Relaxed point defects in Sc4Hf3O12 (P-1)

Each is one defect in a periodic cell, named by the atoms that it adds and removes. Nearby atoms may have rearranged, and its site needn't be the most stable one. Unless it was free, the lattice is the bulk crystal's, which may come from another functional.

One interstitial Ni atom (Hf18NiO72Sc24, charge -4), loosely relaxed in r2SCAN:
115
Lattice="-7.1892 6.068 -0.0024 1.984 2.3596 -11.8184 -4.0895 -12.127 0.0025" pbc="T T T"
O -3.878 -2.729 -11.445
O -7.877 -1.298 -11.415
O -1.658 -1.266 -11.444
O -4.897 3.333 -11.389
O -2.711 4.803 -11.4
O -2.857 -8.841 -11.344
Sc -5.761 -1.898 -11.219
Sc 0.401 -1.904 -11.166
Sc -0.634 4.204 -11.172
O -6.943 1.582 -10.751
O -0.796 1.553 -10.758
Hf -3.88 -4.761 -10.657
O -5.914 -4.423 -10.703
Hf -4.895 1.309 -10.682
Hf 1.267 1.275 -10.649
O -3.541 -6.637 -9.98
O -4.304 -0.507 -9.998
O -5.482 5.491 -9.916
Sc -2.586 -1.753 -9.71
Sc -3.668 4.318 -9.67
O -2.367 -3.8 -9.647
Sc -8.79 -1.785 -9.559
O -3.422 2.21 -9.499
O -8.594 -3.927 -9.385
O -6.426 -2.063 -9.359
O -0.273 -2.234 -9.22
O -1.323 3.793 -9.242
Hf -1.528 1.821 -8.865
Hf -7.74 1.801 -8.827
Hf -6.661 -4.133 -8.68
O -1.244 -6.119 -8.63
O -6.86 -6.318 -8.462
O -4.624 -4.705 -8.513
O 0.448 1.31 -8.463
O -5.68 1.397 -8.537
O -1.759 -0.185 -8.448
Sc -4.551 -6.8 -8.078
Sc -5.185 -0.702 -8.084
Sc -6.533 5.293 -8.047
O -2.934 -8.004 -7.763
O -3.474 -1.912 -7.829
O -4.694 4.103 -7.8
Ni -6.768 -2.18 -7.321
Sc -9.468 -3.728 -7.115
O -1.397 -4.038 -6.969
O -2.286 1.983 -6.958
Sc -4.45 2.245 -6.975
Sc -3.753 -3.732 -6.902
O -7.567 -4.659 -6.783
O -6.727 -0.294 -6.706
Hf -7.637 -6.707 -6.57
Hf -8.738 -0.6 -6.626
Hf -2.42 -0.64 -6.55
O -0.497 -1.409 -6.372
O -5.627 -7.437 -6.335
O -3.465 -5.835 -6.344
O -4.245 0.222 -6.325
O -5.498 6.104 -6.342
O -3.833 -9.981 -5.451
O -5.984 2.197 -5.479
O -2.729 -2.36 -5.358
O -3.691 3.58 -5.397
Hf -6.828 -3.338 -5.327
O -8.811 -2.318 -5.338
O -4.923 -4.026 -5.196
Hf -0.715 -3.197 -5.232
Hf -1.601 2.93 -5.223
Sc -5.93 0.122 -4.906
O -1.791 0.426 -4.851
O -6.954 -5.815 -4.751
Sc 0.333 0.087 -4.826
O -8.129 0.531 -4.829
Sc -4.813 -6.036 -4.745
O -5.728 -1.782 -4.117
O -4.49 -7.886 -3.996
O -6.679 4.263 -4.013
Sc -4.9 3.126 -3.762
Sc -9.859 -3.005 -3.739
Sc -3.884 -2.948 -3.705
O -9.726 -5.125 -3.374
O -4.586 1.055 -3.403
O -3.574 -5.079 -3.255
O -7.555 -3.552 -3.254
O -1.338 -3.478 -3.271
O -2.236 2.552 -3.301
Hf -7.748 -5.574 -2.901
Hf -1.586 -5.517 -2.897
Hf -2.626 0.556 -2.944
O -8.097 -7.55 -2.595
O -9.022 -1.441 -2.571
O -2.985 -1.422 -2.606
O -6.847 0.161 -2.355
O -5.83 -5.973 -2.321
O -0.739 0.12 -2.277
Sc -6.656 -1.96 -2.185
Sc -5.467 -8.054 -2.094
Sc -7.603 4.098 -2.1
O -3.759 -9.267 -1.875
O -4.895 -3.171 -1.885
O -5.905 2.886 -1.869
Hf -10.583 -5.017 -1.054
Hf -4.396 -5.021 -1.124
O -3.372 0.806 -1.061
Hf -5.429 1.069 -1.118
O -8.538 -5.37 -1.021
O -2.328 -5.294 -1.006
Sc -8.624 -7.817 -0.573
Sc -9.669 -1.836 -0.591
Sc -3.537 -1.802 -0.628
O -4.36 -7.058 -0.465
O -5.404 -0.953 -0.454
O -6.59 -8.452 -0.442
O -7.607 -2.409 -0.417
O -1.452 -2.429 -0.407
O -6.452 5.067 -0.385

One interstitial Ni atom (Hf18NiO72Sc24, charge -3, atomic moments summing to 0.7 μB), loosely relaxed in r2SCAN:
115
Lattice="-7.1892 6.068 -0.0024 1.984 2.3596 -11.8184 -4.0895 -12.127 0.0025" pbc="T T T"
O -2.845 -8.796 -11.38
O -1.681 -1.307 -11.372
O -7.857 -1.223 -11.393
O -4.926 3.334 -11.433
O -2.728 4.778 -11.404
O -3.92 -2.722 -11.298
Sc 0.359 -1.946 -11.207
Sc -5.801 -1.849 -11.211
Sc -0.66 4.159 -11.201
O -5.955 -4.513 -10.807
O -0.797 1.584 -10.779
Hf -3.888 -4.759 -10.683
Hf -4.89 1.301 -10.737
Hf 1.249 1.269 -10.707
O -6.93 1.595 -10.732
O -3.418 -6.614 -9.944
O -4.532 -0.525 -9.938
O -5.476 5.511 -9.946
Sc -1.681 -7.829 -9.709
Sc -2.783 -1.74 -9.691
Sc -3.757 4.305 -9.711
O -8.611 -3.892 -9.484
O -3.471 2.215 -9.537
O -2.459 -3.841 -9.414
O -6.443 -2.278 -9.264
O -0.19 -2.279 -9.21
O -1.257 3.767 -9.241
Hf -6.687 -4.271 -8.926
Hf -1.578 1.799 -8.904
Hf -7.725 1.791 -8.84
O -4.725 -4.704 -8.552
O -1.915 -0.196 -8.557
O -6.918 -6.329 -8.535
O 0.391 1.244 -8.452
O -7.996 -0.233 -8.407
O -5.751 1.349 -8.384
Sc -4.483 -6.831 -8.131
Sc -5.561 -0.782 -8.052
Sc -6.512 5.245 -8.063
O -2.674 -8.189 -7.842
O -3.733 -1.839 -7.778
O -4.708 4.14 -7.779
Sc -3.408 -3.763 -7.102
O -7.416 -4.354 -6.999
Sc -9.582 -3.971 -7.043
O -1.21 -3.757 -7.005
O -2.407 1.91 -6.983
Sc -4.576 2.271 -6.923
O -3.231 -5.915 -6.779
Hf -7.55 -6.607 -6.576
Hf -2.543 -0.43 -6.595
O -6.609 -1.673 -6.536
Hf -8.634 -1.012 -6.548
O -5.577 -7.396 -6.414
O -0.518 -1.101 -6.376
O -4.466 0.23 -6.319
O -5.39 6.2 -6.306
O -4.851 -3.984 -5.573
O -3.923 -9.923 -5.542
Ni -2.037 -4.981 -5.514
O -8.727 -2.765 -5.466
O -6.038 2.235 -5.383
O -3.691 3.691 -5.415
O -2.673 -2.009 -5.332
Hf -6.694 -3.31 -5.219
Hf -0.736 -2.897 -5.185
Hf -1.707 2.95 -5.205
Sc -4.377 -5.988 -4.938
O -7.768 -0.068 -4.88
O -1.86 0.615 -4.858
O -6.941 -5.607 -4.837
Sc 0.296 0.22 -4.79
Sc -5.792 0.068 -4.694
O -5.516 -1.86 -4.087
O -4.665 -7.838 -4.008
O -6.649 4.411 -3.983
Sc -2.816 -8.861 -3.796
Sc -3.654 -3.042 -3.835
Sc -4.905 3.176 -3.762
O -9.716 -4.938 -3.382
O -4.569 1.083 -3.366
O -7.315 -3.52 -3.267
O -2.328 2.604 -3.271
O -1.235 -3.46 -3.178
Hf -1.658 -5.52 -3.126
O -3.748 -5.104 -3.106
Hf -7.731 -5.499 -2.942
Hf -2.606 0.568 -2.928
O -8.096 -7.482 -2.626
O -9.016 -1.458 -2.615
O -2.857 -1.418 -2.596
O -6.812 0.145 -2.444
O -0.698 0.215 -2.343
Sc -6.531 -1.952 -2.172
Sc -5.553 -7.99 -2.095
O -5.961 -5.943 -2.101
Sc -7.619 4.154 -2.089
O -3.795 -9.161 -1.872
O -5.872 2.922 -1.879
O -4.785 -3.115 -1.838
Hf -5.461 1.066 -1.159
O -2.33 -5.372 -1.056
O -8.541 -5.246 -1.052
Hf -4.397 -4.993 -1.112
Hf -10.557 -4.927 -1.134
O -3.395 0.79 -1.059
Sc -8.661 -7.883 -0.655
Sc -3.521 -1.833 -0.662
Sc -9.654 -1.708 -0.665
O -6.592 -8.5 -0.413
O -4.377 -7.026 -0.357
O -7.598 -2.387 -0.447
O -1.462 -2.436 -0.399
O -5.405 -0.951 -0.445
O -6.46 5.114 -0.439

One interstitial Ni atom (Hf18NiO72Sc24, charge -1, atomic moments summing to 0.7 μB), loosely relaxed in r2SCAN:
115
Lattice="-7.1892 6.068 -0.0024 1.984 2.3596 -11.8184 -4.0895 -12.127 0.0025" pbc="T T T"
O -2.839 -8.794 -11.612
O -3.882 -2.727 -11.397
O -7.82 -1.295 -11.436
O -1.681 -1.296 -11.373
O -4.916 3.333 -11.403
O -2.71 4.783 -11.4
Sc -5.784 -1.886 -11.186
Sc 0.395 -1.848 -11.165
Sc -0.601 4.141 -11.152
O -0.862 1.493 -10.763
O -6.952 1.565 -10.761
Hf -3.856 -4.776 -10.711
O -5.902 -4.503 -10.747
Hf -4.908 1.298 -10.72
Hf 1.249 1.361 -10.706
O -5.498 5.533 -9.956
O -3.429 -6.576 -9.922
O -4.501 -0.539 -9.937
Sc -1.708 -7.842 -9.721
Sc -2.775 -1.759 -9.7
Sc -3.745 4.34 -9.695
O -8.532 -3.908 -9.56
O -2.444 -3.838 -9.467
O -3.547 2.22 -9.445
O -6.401 -2.258 -9.208
O -0.194 -2.276 -9.183
O -1.408 3.838 -9.201
Hf -6.681 -4.235 -8.865
Hf -1.653 1.729 -8.894
Hf -7.721 1.811 -8.881
Ni -3.804 -9.062 -8.664
O -1.939 -0.263 -8.478
O -7.977 -0.207 -8.471
O -6.971 -6.255 -8.431
O -4.697 -4.702 -8.427
O -5.756 1.33 -8.41
O 0.404 1.201 -8.331
Sc -5.541 -0.76 -8.061
Sc -4.53 -6.766 -8.033
Sc -6.484 5.256 -8.037
O -3.756 -1.952 -7.773
O -4.718 4.133 -7.774
O -2.573 -7.971 -7.716
Sc -3.433 -3.824 -7.002
Sc -4.466 2.223 -7.024
O -7.441 -4.087 -6.936
O -1.3 -4.131 -6.948
Sc -9.572 -3.86 -6.865
O -2.36 1.901 -6.938
Hf -8.654 -0.583 -6.573
Hf -2.534 -0.626 -6.562
Hf -7.628 -6.685 -6.538
O -6.643 -1.306 -6.361
O -0.49 -1.327 -6.368
O -5.611 -7.371 -6.35
O -3.354 -5.867 -6.331
O -4.397 0.175 -6.345
O -5.386 6.218 -6.253
O -4.905 -3.885 -5.451
O -5.939 2.171 -5.48
O -3.876 -9.989 -5.377
O -8.789 -2.375 -5.379
O -2.648 -2.406 -5.441
O -3.671 3.66 -5.438
Hf -0.609 -3.1 -5.25
Hf -1.642 2.964 -5.272
Hf -6.761 -3.074 -5.237
O -6.943 -5.648 -4.855
O -7.986 0.431 -4.858
O -1.863 0.384 -4.87
Sc -4.817 -5.931 -4.768
Sc -5.854 0.135 -4.786
Sc 0.268 0.103 -4.723
O -4.53 -7.824 -4.041
O -5.555 -1.755 -4.031
O -6.579 4.273 -4.041
Sc -3.776 -2.929 -3.755
Sc -4.805 3.131 -3.763
Sc -2.763 -8.976 -3.737
O -9.656 -5.01 -3.363
O -3.518 -5.018 -3.388
O -4.551 1.046 -3.411
O -2.269 2.57 -3.361
O -7.364 -3.491 -3.321
O -1.252 -3.482 -3.342
Hf -7.69 -5.51 -2.933
Hf -8.739 0.565 -2.931
Hf -2.593 0.551 -2.942
O -7.98 -7.507 -2.629
O -9.033 -1.423 -2.613
O -2.897 -1.43 -2.636
O -0.63 0.127 -2.486
O -5.762 -5.917 -2.379
O -6.808 0.158 -2.379
Sc -5.524 -8.025 -2.129
Sc -6.539 -1.948 -2.121
Sc -7.56 4.103 -2.123
O -3.775 -9.21 -1.898
O -4.798 -3.162 -1.881
O -5.819 2.897 -1.896
Hf -10.508 -5.006 -1.186
O -2.32 -5.266 -1.052
Hf -4.373 -4.996 -1.102
O -3.367 0.763 -1.061
Hf -5.41 1.073 -1.102
O -8.444 -5.317 -1.05
Sc -8.617 -7.873 -0.633
Sc -9.667 -1.826 -0.64
Sc -3.507 -1.824 -0.65
O -1.455 -2.411 -0.453
O -6.428 5.09 -0.497
O -6.554 -8.484 -0.432
O -4.36 -7.026 -0.433
O -7.601 -2.418 -0.443
O -5.412 -0.972 -0.434

One interstitial Ni atom (Hf18NiO72Sc24, charge +3, atomic moments summing to 1 μB), loosely relaxed in r2SCAN:
115
Lattice="-7.1892 6.068 -0.0024 1.984 2.3596 -11.8184 -4.0895 -12.127 0.0025" pbc="T T T"
O -2.851 -8.758 -11.511
O -8.007 -1.109 -11.462
O -3.889 -2.722 -11.354
O -1.671 -1.288 -11.393
O -4.91 3.355 -11.405
O -2.689 4.746 -11.395
Sc 0.374 -1.903 -11.161
Sc -5.734 -1.823 -11.219
Sc -0.774 3.911 -11.17
O -5.917 -4.538 -10.783
O -0.773 1.672 -10.765
Hf -4.851 1.328 -10.675
Hf 1.27 1.284 -10.718
O -6.903 1.685 -10.729
Hf -3.893 -4.657 -10.555
O -3.165 -6.561 -10.034
O -5.537 5.532 -9.952
O -4.489 -0.536 -9.94
Sc -2.707 -1.697 -9.665
Sc -3.806 4.338 -9.698
Sc -8.646 -1.791 -9.552
O -8.586 -3.884 -9.511
O -3.446 2.257 -9.477
O -2.461 -3.796 -9.351
O -6.485 -2.254 -9.294
O -0.255 -2.233 -9.173
O -1.188 3.805 -9.161
Hf -6.699 -4.306 -8.886
Hf -1.549 1.815 -8.835
Hf -7.685 1.853 -8.839
O -7.028 -6.28 -8.495
O -4.684 -4.803 -8.502
O -1.88 -0.192 -8.458
O -7.915 -0.196 -8.426
O 0.423 1.327 -8.423
O -5.712 1.36 -8.436
Sc -5.528 -0.745 -8.064
Sc -4.407 -6.878 -8.017
Sc -6.534 5.31 -8.038
O -2.611 -7.999 -7.801
O -3.753 -1.934 -7.792
O -4.766 4.149 -7.785
Sc -3.385 -3.816 -7.05
O -7.445 -4.113 -6.974
Sc -9.595 -3.839 -6.986
O -2.346 1.995 -6.963
Sc -4.473 2.26 -7.013
O -1.258 -4.116 -6.927
Hf -7.651 -6.652 -6.566
Hf -2.543 -0.63 -6.563
Hf -8.635 -0.604 -6.544
O -5.589 -7.352 -6.403
O -3.321 -5.881 -6.363
O -6.63 -1.35 -6.384
O -0.484 -1.287 -6.358
O -4.39 0.196 -6.368
O -5.412 6.274 -6.313
O -3.894 -9.938 -5.459
O -4.902 -3.898 -5.513
O -2.641 -2.404 -5.466
O -5.923 2.179 -5.46
O -8.815 -2.399 -5.421
O -3.685 3.726 -5.443
Hf -6.753 -3.1 -5.258
Hf -0.581 -3.061 -5.261
Hf -1.679 2.98 -5.283
O -6.959 -5.637 -4.851
O -7.968 0.379 -4.864
O -1.866 0.424 -4.896
Sc -4.808 -5.912 -4.838
Sc -5.841 0.116 -4.815
Sc 0.261 0.125 -4.774
O -4.604 -7.82 -4.022
O -5.549 -1.774 -4.042
O -6.56 4.31 -4.034
Sc -2.809 -8.94 -3.805
Sc -3.78 -2.934 -3.789
Sc -4.786 3.12 -3.763
O -3.548 -5.019 -3.402
O -1.244 -3.5 -3.367
O -4.603 1.016 -3.39
O -2.401 2.572 -3.402
O -9.721 -4.947 -3.322
O -7.376 -3.472 -3.329
Hf -1.576 -5.507 -2.99
Hf -2.63 0.523 -2.988
Hf -7.706 -5.445 -2.938
O -2.872 -1.459 -2.651
O -9.127 -1.429 -2.665
O -7.92 -7.496 -2.531
O -0.665 0.104 -2.473
Sc -5.76 -7.96 -2.273
O -5.819 -5.867 -2.314
O -6.869 0.118 -2.349
Sc -7.607 4.072 -2.161
Sc -6.509 -1.963 -2.129
O -4.778 -3.157 -1.875
O -5.825 2.912 -1.887
O -4.052 -9.259 -1.788
Hf -10.513 -5.094 -1.269
Hf -5.464 1.048 -1.15
O -2.353 -5.364 -1.06
Hf -4.396 -4.977 -1.107
O -3.412 0.693 -1.098
O -8.489 -5.213 -1.042
Sc -3.501 -1.79 -0.663
Sc -9.541 -1.535 -0.657
Sc -8.671 -7.928 -0.605
O -6.426 5.098 -0.473
O -6.398 -8.641 -0.363
O -7.626 -2.37 -0.431
O -1.456 -2.404 -0.431
O -5.405 -0.98 -0.421
O -4.364 -7.061 -0.31
Ni -4.6 -9.089 -0.002

One interstitial Ni atom (Hf36NiO144Sc48, charge +1, atomic moments summing to 1 μB), relaxed in r2SCAN:
229
Lattice="-0.9508 -8.4246 11.82 8.2224 -12.133 0.004 9.2947 3.6995 11.8183" pbc="T T T"
O 2.482 -3.639 0.439
O 7.482 -11.258 0.464
O 4.388 -6.837 1.056
O 6.929 -8.996 1.856
Sc 8.745 -10.257 2.223
O 8.902 -12.347 2.409
O 3.925 -4.637 2.628
Hf 3.619 -6.622 2.952
Hf 2.616 -0.586 2.955
O 5.621 -7.123 3.346
O 2.291 -2.591 3.354
Sc 5.881 -9.218 3.758
Sc 4.826 -3.146 3.769
O 7.655 -10.383 4.041
O 6.605 -4.302 4.036
Sc 7.935 -12.282 4.797
Sc 6.907 -6.19 4.785
O 10.072 -12.533 4.873
O 2.872 -6.474 4.869
O 9.038 -6.465 4.874
Hf 8.842 -9.041 5.274
Hf 1.651 -2.993 5.264
O 4.722 -9.727 5.426
O 10.873 -9.742 5.443
O 3.68 -3.683 5.444
O 8.015 -14.311 5.487
O 6.978 -8.239 5.456
O 5.944 -2.181 5.478
O 6.444 -12.309 6.339
O 5.415 -6.248 6.326
O 4.384 -0.186 6.35
O 8.712 -10.817 6.386
O 1.515 -4.762 6.398
O 7.679 -4.757 6.376
Hf 4.585 -11.496 6.559
Hf 10.75 -11.511 6.566
Hf 3.554 -5.451 6.57
Hf 9.721 -5.44 6.569
O 2.334 -1.952 6.947
Sc 6.525 -14.339 7.028
Sc 5.502 -8.285 7.016
Sc 11.655 -8.296 7.029
O 3.364 -8.014 6.955
O 9.519 -8.021 6.955
Sc 4.47 -2.23 7.027
O 6.801 -16.238 7.784
O 5.784 -10.175 7.774
O 11.95 -10.185 7.785
O 4.758 -4.127 7.781
Sc 7.563 -11.334 8.055
Sc 0.353 -5.27 8.066
Sc 6.538 -5.284 8.051
Sc 5.501 0.774 8.056
O 7.826 -13.421 8.429
O 6.792 -7.372 8.409
O 12.945 -7.384 8.418
O 5.756 -1.317 8.421
O 3.946 -11.896 8.471
O 10.122 -11.909 8.479
O 0.616 -7.363 8.472
O 2.929 -5.848 8.484
O 9.09 -5.845 8.478
O 8.045 0.211 8.474
Hf 9.801 -13.917 8.858
Hf 2.615 -7.865 8.872
Hf 8.756 -7.863 8.874
Hf 7.724 -1.811 8.873
O 9.501 -15.914 9.166
O 8.479 -9.854 9.194
O 14.632 -9.871 9.199
O 2.312 -9.849 9.195
O 7.443 -3.802 9.192
O 5.557 -14.275 9.42
O 4.532 -8.263 9.449
O 10.686 -8.269 9.45
O 3.497 -2.212 9.449
O 9.655 -2.216 9.453
Sc 5.707 -16.367 9.599
Sc 4.801 -10.368 9.69
Sc 10.957 -10.377 9.695
Sc 3.785 -4.315 9.688
Sc 9.932 -4.317 9.692
O 12.709 -11.582 9.943
O 6.549 -11.546 9.935
O 5.524 -5.51 9.936
O 11.702 -5.508 9.941
O 7.528 -17.624 9.969
Hf -0.198 -7.421 10.645
Hf 6.971 -13.393 10.696
Hf 12.077 -7.36 10.703
Hf 5.927 -7.346 10.712
Hf 4.897 -1.29 10.704
Hf 11.049 -1.294 10.708
O 9.032 -13.748 10.76
O 7.976 -7.65 10.759
O 14.13 -7.668 10.753
O 1.844 -7.648 10.768
O 6.949 -1.594 10.759
Sc 8.941 -16.158 11.148
Sc 1.701 -10.243 11.179
Sc 7.851 -10.216 11.175
Sc 14 -10.242 11.18
Sc 6.822 -4.167 11.175
Sc 12.977 -4.187 11.194
O 6.978 -15.366 11.372
O 9.903 -10.85 11.388
O 3.754 -10.847 11.384
O 5.945 -9.382 11.397
O 12.103 -9.398 11.394
O 2.707 -4.767 11.38
O 8.877 -4.787 11.386
O 4.919 -3.335 11.397
O 11.087 -3.344 11.394
O 7.838 1.276 11.4
Ni 6.767 -17.498 11.826
O 8.666 -18.112 12.23
O 11.651 -13.525 12.249
O 7.694 -12.068 12.24
O 10.612 -7.454 12.244
O 4.442 -7.445 12.246
O 9.586 -1.407 12.243
O 5.477 -13.503 12.265
O 13.85 -12.075 12.256
O 6.653 -6.002 12.254
O 12.825 -6.019 12.261
Sc 2.553 -6.6 12.447
Sc 3.583 -12.666 12.464
Sc 9.753 -12.684 12.466
Sc 14.824 -6.747 12.494
Sc 8.71 -6.622 12.465
Sc 7.68 -0.575 12.466
Hf 11.68 -15.561 12.942
O 9.628 -15.248 12.894
Hf 4.482 -9.493 12.932
Hf 10.634 -9.5 12.936
O 2.43 -9.212 12.887
O 8.582 -9.196 12.881
O 14.72 -9.184 12.884
Hf 9.603 -3.443 12.929
O 7.554 -3.138 12.882
Hf 5.476 -15.485 13.008
Hf 16.781 -9.532 12.95
O 4.886 -11.326 13.708
O 11.043 -11.341 13.7
O 3.83 -5.281 13.699
O 10.007 -5.278 13.705
O 8.982 0.754 13.708
Sc 5.598 -6.471 13.948
Sc 6.648 -12.512 13.951
Sc 12.797 -12.544 13.95
Sc 11.749 -6.474 13.952
Sc 10.729 -0.419 13.952
O 13.065 -14.653 14.196
O 6.912 -14.622 14.216
O 5.876 -8.571 14.186
O 12.033 -8.577 14.192
O 10.998 -2.524 14.193
O 9.12 -13.051 14.447
O 1.855 -6.983 14.418
O 8.089 -6.987 14.448
O 7.049 -0.935 14.447
O 14.255 -7.006 14.474
Hf 8.848 -15.038 14.781
Hf 7.807 -8.976 14.768
Hf 13.953 -9.004 14.785
Hf 6.775 -2.927 14.767
O 8.533 -17.064 15.186
O 10.806 -15.54 15.228
O 7.484 -10.998 15.165
O 13.631 -11.012 15.165
O 3.623 -9.473 15.231
O 9.774 -9.472 15.219
O 15.928 -9.501 15.216
O 6.439 -4.944 15.162
O 12.604 -4.94 15.158
O 8.738 -3.417 15.233
Sc 11.047 -17.629 15.585
Sc 10.03 -11.563 15.584
Sc 16.19 -11.588 15.589
Sc 8.994 -5.505 15.59
O 11.802 -12.736 15.858
O 4.598 -6.669 15.854
O 10.774 -6.662 15.86
O 9.747 -0.613 15.868
Sc 12.098 -14.626 16.615
Sc 4.912 -8.557 16.62
Sc 11.062 -8.558 16.613
Sc 10.028 -2.503 16.626
O 14.233 -14.902 16.689
O 7.044 -8.83 16.687
O 13.197 -8.836 16.693
Hf 6.855 -11.402 17.078
Hf 13.003 -11.41 17.078
Hf 5.811 -5.347 17.072
Hf 11.977 -5.338 17.072
O 12.177 -16.672 17.293
O 8.889 -12.096 17.263
O 15.041 -12.104 17.259
O 11.146 -10.602 17.29
O 7.852 -6.031 17.263
O 10.116 -4.541 17.314
O 10.626 -14.675 18.173
O 12.879 -13.179 18.2
O 9.587 -8.607 18.163
O 5.69 -7.116 18.197
O 11.851 -7.106 18.197
O 8.552 -2.548 18.183
Hf 14.91 -13.881 18.369
Hf 7.725 -7.81 18.383
Sc 9.668 -10.655 18.841
O 7.535 -10.382 18.773
O 13.682 -10.387 18.772
O 6.495 -4.324 18.767
Sc 8.626 -4.597 18.855
O 9.982 -12.544 19.607
O 8.926 -6.485 19.604
Sc 11.758 -13.718 19.879
Sc 10.704 -7.641 19.872
O 10.958 -9.739 20.229
O 14.264 -14.281 20.276
Hf 13.955 -16.309 20.684
Hf 12.914 -10.202 20.686
O 12.727 -12.23 21.042
O 7.668 -4.588 21.25
Sc 7.932 -6.699 21.511
O 9.694 -7.885 21.752
O 12.15 -10 22.574
O 14.137 -13.23 23.235
O 9.101 -5.709 23.196
